Relaxed structures: I4/mmm WSi2(110) on P4/mmm CoPt(101)

2 cells of WSi2(110) on 3 of CoPt(101), with [1-11] along [10-1]; the film is strained by +2.4% and +1.4% in the plane and −0.4% along its normal. The learned potential PET-MAD placed the film on the substrate, for up to three pairs of terminations. DFT then relaxed up to 6 Å on each side of the interface, with the rest of the substrate held and the rest of the film rigid, and the same atoms of each slab alone.

The strained slab of I4/mmm WSi2(110) alone (24 Si and 12 W atoms), relaxed in r2SCAN+rVV10:
36
Lattice="0 4.573 0 -8.0157 0 0 0 0 25.6" pbc="T T F"
Si -2.595 1.504 7.126
Si -5.353 1.627 7.126
Si -6.603 3.791 7.126
Si -1.345 3.914 7.125
W -7.982 1.566 7.277
W -3.974 3.852 7.277
Si -7.322 0.434 9.391
Si -4.634 0.411 9.391
W -1.97 0.422 9.445
W -5.978 2.709 9.445
Si -3.315 2.72 9.391
Si -0.626 2.697 9.391
W -7.983 1.565 11.675
Si -5.313 1.57 11.667
Si -2.636 1.56 11.667
Si -6.644 3.847 11.667
W -3.975 3.852 11.675
Si -1.306 3.857 11.667
Si -7.324 0.434 13.92
Si -4.636 0.409 13.918
W -1.971 0.421 13.919
W -5.979 2.707 13.919
Si -3.316 2.721 13.92
Si -0.628 2.696 13.918
W -7.981 1.566 16.115
W -3.974 3.852 16.115
Si -5.315 1.571 16.181
Si -2.635 1.56 16.183
Si -6.643 3.846 16.183
Si -1.307 3.857 16.181
W -1.969 0.42 18.292
W -5.976 2.707 18.292
Si -7.336 0.449 18.436
Si -4.622 0.396 18.434
Si -3.329 2.735 18.436
Si -0.614 2.683 18.434
